Relaxed structures: Pnnm NiSb2(101) on P-6m2 MoP(10-10)

1 cell of NiSb2(101) on 4 of MoP(10-10), with [010] along [0001]; the film is strained by +1.0% and +0.2% in the plane and −0.3% along its normal. The learned potential PET-MAD placed the film on the substrate, for up to three pairs of terminations. DFT then relaxed up to 6 Å on each side of the interface, with the rest of the substrate held and the rest of the film rigid, and the same atoms of each slab alone.

The interface (20 Mo, 8 Ni, 20 P and 16 Sb atoms), relaxed in r2SCAN+rVV10:
64
Lattice="6.3599 0 0 0 6.4584 0 0 0 38.4" pbc="T T F"
Mo 3.179 3.227 7.14
Mo 6.359 3.227 7.14
Mo 3.179 6.456 7.14
Mo 6.359 6.456 7.14
P 1.589 1.611 7.844
P 4.769 1.611 7.844
P 1.589 4.84 7.844
P 4.769 4.84 7.844
Mo 3.179 1.614 9.748
Mo 6.359 1.614 9.748
Mo 3.179 4.843 9.748
Mo 6.359 4.843 9.748
P 1.587 0.001 10.673
P 4.767 0.001 10.673
P 1.587 3.23 10.673
P 4.767 3.23 10.673
Mo 0 0 12.54
Mo 3.18 0 12.54
Mo 0 3.229 12.54
Mo 3.18 3.229 12.54
P 1.59 1.615 13.472
P 4.77 1.615 13.472
P 1.59 4.844 13.472
P 4.77 4.844 13.472
Mo -0.001 1.623 15.335
Mo 3.177 1.621 15.334
Mo 3.182 4.85 15.334
Mo 0 4.853 15.335
P 1.592 0.003 16.258
P 4.769 0.012 16.264
P 1.59 3.241 16.264
P 4.767 3.232 16.258
Mo 3.182 0.017 18.1
Mo 6.353 0.007 18.088
Mo 0.006 3.236 18.088
Mo 3.177 3.247 18.099
P 1.584 1.628 19.042
P 4.775 4.857 19.042
P 4.713 1.648 19.263
P 1.645 4.877 19.264
Sb 0.731 0.858 21.297
Sb 5.623 4.088 21.299
Ni 4.798 1.785 21.609
Ni 1.557 5.014 21.609
Sb 2.561 2.792 22.411
Sb 3.793 6.022 22.411
Sb 5.665 1.81 24.128
Sb 0.689 5.039 24.128
Ni 1.6 2.744 24.817
Ni 4.754 5.973 24.816
Sb 2.467 0.424 25.474
Sb 3.887 3.654 25.474
Sb 0.666 2.793 27.217
Sb 5.689 6.021 27.215
Ni 1.56 0.522 27.966
Ni 4.795 3.752 27.965
Sb 3.857 1.421 28.389
Sb 2.497 4.65 28.391
Sb 0.696 1.465 30.293
Sb 5.659 4.696 30.295
Ni 4.714 2.418 30.44
Ni 1.644 5.647 30.444
Sb 3.83 0.215 31.323
Sb 2.528 3.438 31.325

The strained slab of Pnnm NiSb2(101) alone (8 Ni and 16 Sb atoms), relaxed in r2SCAN+rVV10:
24
Lattice="6.3599 0 0 0 6.4584 0 0 0 24" pbc="T T F"
Sb 0.662 0.477 6.975
Sb 5.691 3.706 6.974
Ni 4.817 1.495 7.706
Ni 1.535 4.724 7.705
Sb 2.47 2.408 8.072
Sb 3.882 5.637 8.071
Sb 5.708 1.828 9.944
Sb 0.644 5.058 9.944
Ni 1.614 2.77 10.566
Ni 4.738 6 10.565
Sb 2.462 0.456 11.219
Sb 3.89 3.685 11.219
Sb 0.665 2.871 12.955
Sb 5.688 6.099 12.953
Ni 1.559 0.6 13.704
Ni 4.794 3.83 13.703
Sb 3.856 1.499 14.128
Sb 2.495 4.728 14.13
Sb 0.695 1.543 16.031
Sb 5.658 4.774 16.034
Ni 4.713 2.496 16.178
Ni 1.643 5.725 16.183
Sb 3.828 0.292 17.061
Sb 2.527 3.516 17.063
